Relaxed structures from a DFT study of AlH(CH3)Cl adsorbed on Al-terminated γ-TiAl(110)

They can include metastable forms and reference structures, such as a clean host or a free molecule. Learned potentials proposed many of the starting structures, and made any amorphous part.

A slab (Al49CClH4Ti36), relaxed in rev-vdW-DF2 with the first 48 atoms held:
91
Lattice="12.1905 0 0 -4.0635 11.2331 0 0 0 25" pbc="T T F"
Al 0 1.404 6
Al 4.064 1.404 6
Al 8.127 1.404 6
Al 0 4.212 6
Al 4.064 4.212 6
Al 8.127 4.212 6
Al 0 7.021 6
Al 4.064 7.021 6
Al 8.127 7.021 6
Al 0 9.829 6
Al 4.064 9.829 6
Al 8.127 9.829 6
Ti 2.032 0 7.404
Ti 6.095 0 7.404
Ti 10.159 0 7.404
Ti 2.032 2.808 7.404
Ti 6.095 2.808 7.404
Ti 10.159 2.808 7.404
Ti -2.032 5.617 7.404
Ti 2.032 5.617 7.404
Ti 6.095 5.617 7.404
Ti -2.032 8.425 7.404
Ti 2.032 8.425 7.404
Ti 6.095 8.425 7.404
Al 0 1.404 8.808
Al 4.064 1.404 8.808
Al 8.127 1.404 8.808
Al 0 4.212 8.808
Al 4.064 4.212 8.808
Al 8.127 4.212 8.808
Al 0 7.021 8.808
Al 4.064 7.021 8.808
Al 8.127 7.021 8.808
Al 0 9.829 8.808
Al 4.064 9.829 8.808
Al 8.127 9.829 8.808
Ti 2.032 0 10.212
Ti 6.095 0 10.212
Ti 10.159 0 10.212
Ti 2.032 2.808 10.212
Ti 6.095 2.808 10.212
Ti 10.159 2.808 10.212
Ti -2.032 5.617 10.212
Ti 2.032 5.617 10.212
Ti 6.095 5.617 10.212
Ti -2.032 8.425 10.212
Ti 2.032 8.425 10.212
Ti 6.095 8.425 10.212
Al 0.001 1.392 11.647
Al 4.07 1.412 11.637
Al 0.001 4.205 11.632
Al 4.065 4.212 11.634
Al 8.124 4.205 11.633
Al -0.001 7.019 11.63
Al 4.063 7.021 11.634
Al 8.129 7.023 11.633
Al 0.001 9.826 11.624
Al 4.061 9.833 11.634
Al 8.127 9.838 11.643
Al 8.118 1.412 11.653
Ti 6.077 0.011 13.037
Ti 2.034 2.796 13.05
Ti -2.018 5.608 13.041
Ti 2.016 5.614 13.04
Ti 6.096 5.622 13.028
Ti -2.034 8.427 13.039
Ti 2.028 8.427 13.032
Ti 6.101 8.428 13.045
Ti 2.082 0.004 13.071
Ti 10.12 0.007 13.09
Ti 6.072 2.813 13.109
Ti 10.179 2.791 13.066
Al 4.041 4.233 14.346
Al 8.16 4.224 14.324
Al 0.019 1.389 14.387
Al 0.006 4.203 14.37
Al 0 7.018 14.354
Al 4.056 7.015 14.354
Al 8.134 7.018 14.357
Al 0.008 9.805 14.35
Al 4.045 9.812 14.363
Al 8.133 9.837 14.363
Al 4.025 1.398 14.53
Al 8.182 1.384 14.554
Al 6.261 2.629 15.914
H 7.63 1.492 16.199
Cl 4.506 1.329 16.851
H 7.513 4.451 17.299
C 6.543 3.933 17.373
H 5.759 4.707 17.36
H 6.509 3.425 18.351

A slab (Al49CClH4Ti36), relaxed in rev-vdW-DF2 with the first 48 atoms held:
91
Lattice="12.1905 0 0 -4.0635 11.2331 0 0 0 25" pbc="T T F"
Al 0 1.404 6
Al 4.064 1.404 6
Al 8.127 1.404 6
Al 0 4.212 6
Al 4.064 4.212 6
Al 8.127 4.212 6
Al 0 7.021 6
Al 4.064 7.021 6
Al 8.127 7.021 6
Al 0 9.829 6
Al 4.064 9.829 6
Al 8.127 9.829 6
Ti 2.032 0 7.404
Ti 6.095 0 7.404
Ti 10.159 0 7.404
Ti 2.032 2.808 7.404
Ti 6.095 2.808 7.404
Ti 10.159 2.808 7.404
Ti -2.032 5.617 7.404
Ti 2.032 5.617 7.404
Ti 6.095 5.617 7.404
Ti -2.032 8.425 7.404
Ti 2.032 8.425 7.404
Ti 6.095 8.425 7.404
Al 0 1.404 8.808
Al 4.064 1.404 8.808
Al 8.127 1.404 8.808
Al 0 4.212 8.808
Al 4.064 4.212 8.808
Al 8.127 4.212 8.808
Al 0 7.021 8.808
Al 4.064 7.021 8.808
Al 8.127 7.021 8.808
Al 0 9.829 8.808
Al 4.064 9.829 8.808
Al 8.127 9.829 8.808
Ti 2.032 0 10.212
Ti 6.095 0 10.212
Ti 10.159 0 10.212
Ti 2.032 2.808 10.212
Ti 6.095 2.808 10.212
Ti 10.159 2.808 10.212
Ti -2.032 5.617 10.212
Ti 2.032 5.617 10.212
Ti 6.095 5.617 10.212
Ti -2.032 8.425 10.212
Ti 2.032 8.425 10.212
Ti 6.095 8.425 10.212
Al 0.003 1.405 11.634
Al 8.146 1.425 11.61
Al 0.002 4.229 11.639
Al 4.054 4.178 11.63
Al 8.131 4.228 11.63
Al 4.058 6.991 11.605
Al 8.134 7.025 11.64
Al 4.08 9.826 11.598
Al 8.12 9.827 11.64
Al 4.049 1.365 11.662
Al -0.007 7.054 11.659
Al -0.012 9.838 11.661
Ti 6.24 0.003 13.035
Ti 10.155 0.017 12.993
Ti 2.015 2.772 13.035
Ti 6.121 2.779 13.04
Ti 10.152 2.866 13.031
Ti 2.05 5.608 13.038
Ti 6.055 5.572 13.021
Ti 2.137 8.429 13.033
Ti 6.044 8.371 12.979
Ti -2.022 5.676 13.07
Ti -2.111 8.494 13.189
Ti -2.174 11.199 13.327
Al 4.135 1.362 14.336
Al 8.047 6.987 14.346
Al 0.199 9.829 14.311
Al 8.183 1.427 14.361
Al -0.138 1.455 14.36
Al 0.01 4.24 14.363
Al 4.054 4.154 14.362
Al 8.12 4.232 14.355
Al 4.081 6.982 14.363
Al 0.043 7.07 14.363
Al 4.144 9.821 14.369
Al 7.757 9.742 14.516
H 1.555 0.468 15.095
Al -2.052 10.036 15.78
Cl 7.979 9.937 16.847
H 0.106 9.974 17.291
C -0.985 9.948 17.439
H -1.228 9.022 17.985
H -1.258 10.798 18.085

A slab (Al49CClH4Ti36), relaxed in rev-vdW-DF2 with the first 48 atoms held:
91
Lattice="12.1905 0 0 -4.0635 11.2331 0 0 0 25" pbc="T T F"
Al 0 1.404 6
Al 4.064 1.404 6
Al 8.127 1.404 6
Al 0 4.212 6
Al 4.064 4.212 6
Al 8.127 4.212 6
Al 0 7.021 6
Al 4.064 7.021 6
Al 8.127 7.021 6
Al 0 9.829 6
Al 4.064 9.829 6
Al 8.127 9.829 6
Ti 2.032 0 7.404
Ti 6.095 0 7.404
Ti 10.159 0 7.404
Ti 2.032 2.808 7.404
Ti 6.095 2.808 7.404
Ti 10.159 2.808 7.404
Ti -2.032 5.617 7.404
Ti 2.032 5.617 7.404
Ti 6.095 5.617 7.404
Ti -2.032 8.425 7.404
Ti 2.032 8.425 7.404
Ti 6.095 8.425 7.404
Al 0 1.404 8.808
Al 4.064 1.404 8.808
Al 8.127 1.404 8.808
Al 0 4.212 8.808
Al 4.064 4.212 8.808
Al 8.127 4.212 8.808
Al 0 7.021 8.808
Al 4.064 7.021 8.808
Al 8.127 7.021 8.808
Al 0 9.829 8.808
Al 4.064 9.829 8.808
Al 8.127 9.829 8.808
Ti 2.032 0 10.212
Ti 6.095 0 10.212
Ti 10.159 0 10.212
Ti 2.032 2.808 10.212
Ti 6.095 2.808 10.212
Ti 10.159 2.808 10.212
Ti -2.032 5.617 10.212
Ti 2.032 5.617 10.212
Ti 6.095 5.617 10.212
Ti -2.032 8.425 10.212
Ti 2.032 8.425 10.212
Ti 6.095 8.425 10.212
Al -0.003 1.405 11.64
Al 4.059 1.405 11.637
Al 8.131 1.394 11.638
Al 0 4.217 11.63
Al 4.065 4.213 11.634
Al 8.125 4.203 11.634
Al -0.002 7.024 11.636
Al 4.066 7.028 11.636
Al 8.126 7.014 11.625
Al -0.006 9.826 11.637
Al 4.072 9.835 11.646
Al 8.122 9.834 11.637
Ti 2.027 0.001 13.045
Ti 10.149 2.798 13.044
Ti 2.045 5.625 13.041
Ti 6.09 5.618 13.039
Ti 10.154 5.606 13.034
Ti 6.111 8.429 13.043
Ti 10.206 0.005 13.12
Ti 2.029 2.819 13.057
Ti 6.097 2.798 13.054
Ti -2.058 8.423 13.051
Ti 2.029 8.433 13.06
Ti 2.005 11.229 13.062
Al 0.006 4.238 14.345
Al 8.129 6.994 14.343
Al 4.044 1.405 14.378
Al 8.104 1.399 14.358
Al 4.064 4.215 14.362
Al 8.123 4.203 14.366
Al -0.011 7.022 14.356
Al 4.072 7.03 14.367
Al -0.034 9.824 14.379
Al 4.066 9.833 14.363
Al 0.116 1.465 14.504
Al 8.188 9.8 14.508
Al 10.418 0.297 15.908
H -0.385 1.406 16.155
Cl 7.765 9.811 16.825
H 8.645 1.592 17.339
C 9.251 0.679 17.458
H 4.495 11.074 17.642
H 9.876 0.804 18.356

A slab (Al49CClH4Ti36), relaxed in rev-vdW-DF2 with the first 48 atoms held:
91
Lattice="12.1905 0 0 -4.0635 11.2331 0 0 0 25" pbc="T T F"
Al 0 1.404 6
Al 4.064 1.404 6
Al 8.127 1.404 6
Al 0 4.212 6
Al 4.064 4.212 6
Al 8.127 4.212 6
Al 0 7.021 6
Al 4.064 7.021 6
Al 8.127 7.021 6
Al 0 9.829 6
Al 4.064 9.829 6
Al 8.127 9.829 6
Ti 2.032 0 7.404
Ti 6.095 0 7.404
Ti 10.159 0 7.404
Ti 2.032 2.808 7.404
Ti 6.095 2.808 7.404
Ti 10.159 2.808 7.404
Ti -2.032 5.617 7.404
Ti 2.032 5.617 7.404
Ti 6.095 5.617 7.404
Ti -2.032 8.425 7.404
Ti 2.032 8.425 7.404
Ti 6.095 8.425 7.404
Al 0 1.404 8.808
Al 4.064 1.404 8.808
Al 8.127 1.404 8.808
Al 0 4.212 8.808
Al 4.064 4.212 8.808
Al 8.127 4.212 8.808
Al 0 7.021 8.808
Al 4.064 7.021 8.808
Al 8.127 7.021 8.808
Al 0 9.829 8.808
Al 4.064 9.829 8.808
Al 8.127 9.829 8.808
Ti 2.032 0 10.212
Ti 6.095 0 10.212
Ti 10.159 0 10.212
Ti 2.032 2.808 10.212
Ti 6.095 2.808 10.212
Ti 10.159 2.808 10.212
Ti -2.032 5.617 10.212
Ti 2.032 5.617 10.212
Ti 6.095 5.617 10.212
Ti -2.032 8.425 10.212
Ti 2.032 8.425 10.212
Ti 6.095 8.425 10.212
Al 0.006 1.41 11.637
Al 4.056 1.409 11.646
Al 8.132 1.401 11.638
Al 0.005 4.214 11.64
Al 4.058 4.203 11.638
Al 8.131 4.213 11.637
Al 0.004 7.026 11.63
Al 4.062 7.015 11.635
Al 8.125 7.016 11.633
Al 0.001 9.836 11.637
Al 4.065 9.832 11.636
Al 8.125 9.823 11.624
Ti 2.017 0.004 13.04
Ti 10.164 2.809 13.046
Ti 2.042 5.61 13.046
Ti -2.036 8.43 13.032
Ti 2.04 8.425 13.044
Ti 6.089 8.419 13.037
Ti 6.097 0.007 13.062
Ti 10.185 0.001 13.052
Ti 1.986 2.815 13.12
Ti 6.119 2.803 13.062
Ti -2.025 5.624 13.055
Ti 6.089 5.606 13.054
Al -0.003 7.046 14.347
Al 8.12 9.803 14.342
Al 4.059 1.404 14.364
Al 8.159 1.402 14.377
Al 4.086 4.206 14.359
Al 8.146 4.214 14.377
Al 4.066 7.018 14.37
Al 8.129 7.017 14.356
Al -0.005 9.837 14.363
Al 4.075 9.832 14.361
Al -0.059 1.377 14.508
Al -0.113 4.274 14.504
Al 1.773 3.107 15.911
H 0.385 4.212 16.156
Cl 0.369 1.384 16.825
H 3.524 4.427 17.339
C 2.945 3.497 17.454
H 3.663 2.677 17.62
H 2.328 3.596 18.361

A slab (Al49CClH4Ti36), relaxed in rev-vdW-DF2 with the first 48 atoms held:
91
Lattice="12.1905 0 0 -4.0635 11.2331 0 0 0 25" pbc="T T F"
Al 0 1.404 6
Al 4.064 1.404 6
Al 8.127 1.404 6
Al 0 4.212 6
Al 4.064 4.212 6
Al 8.127 4.212 6
Al 0 7.021 6
Al 4.064 7.021 6
Al 8.127 7.021 6
Al 0 9.829 6
Al 4.064 9.829 6
Al 8.127 9.829 6
Ti 2.032 0 7.404
Ti 6.095 0 7.404
Ti 10.159 0 7.404
Ti 2.032 2.808 7.404
Ti 6.095 2.808 7.404
Ti 10.159 2.808 7.404
Ti -2.032 5.617 7.404
Ti 2.032 5.617 7.404
Ti 6.095 5.617 7.404
Ti -2.032 8.425 7.404
Ti 2.032 8.425 7.404
Ti 6.095 8.425 7.404
Al 0 1.404 8.808
Al 4.064 1.404 8.808
Al 8.127 1.404 8.808
Al 0 4.212 8.808
Al 4.064 4.212 8.808
Al 8.127 4.212 8.808
Al 0 7.021 8.808
Al 4.064 7.021 8.808
Al 8.127 7.021 8.808
Al 0 9.829 8.808
Al 4.064 9.829 8.808
Al 8.127 9.829 8.808
Ti 2.032 0 10.212
Ti 6.095 0 10.212
Ti 10.159 0 10.212
Ti 2.032 2.808 10.212
Ti 6.095 2.808 10.212
Ti 10.159 2.808 10.212
Ti -2.032 5.617 10.212
Ti 2.032 5.617 10.212
Ti 6.095 5.617 10.212
Ti -2.032 8.425 10.212
Ti 2.032 8.425 10.212
Ti 6.095 8.425 10.212
Al -0.005 1.409 11.627
Al 4.07 1.389 11.644
Al 8.134 1.416 11.642
Al 0.006 4.213 11.646
Al 4.059 4.199 11.633
Al 8.123 4.221 11.622
Al 0.003 7.016 11.645
Al 4.054 7.023 11.627
Al 8.128 7.017 11.634
Al 0.005 9.83 11.648
Al 4.063 9.833 11.63
Al 8.128 9.825 11.631
Ti 10.154 0.018 13.014
Ti 6.047 5.621 13.021
Ti 2.043 8.431 13.048
Ti 6.088 8.427 13.024
Ti 6.152 0.006 13.094
Ti 2.044 2.789 13.056
Ti 6.103 2.784 13.056
Ti 10.14 2.864 13.08
Ti -2.01 5.597 13.092
Ti 2.046 5.607 13.064
Ti -2.035 8.405 13.058
Ti -2.053 11.226 13.054
Al -0.018 1.402 14.335
Al 7.989 4.262 14.302
Al 8.089 7.023 14.346
Al 4.07 1.386 14.373
Al 4.064 4.194 14.374
Al 0.025 7.018 14.378
Al 4.066 7.023 14.362
Al 0.005 9.828 14.365
Al 4.084 9.822 14.363
Al 8.103 9.828 14.361
Al 8.186 1.426 14.544
Al 0.145 4.182 14.537
Al 10.107 3.724 15.92
H -0.352 3.955 16.215
Cl 9.183 1.705 16.772
H 9.772 5.977 17.136
C 9.416 4.951 17.316
H 8.316 4.971 17.371
H 9.789 4.618 18.299
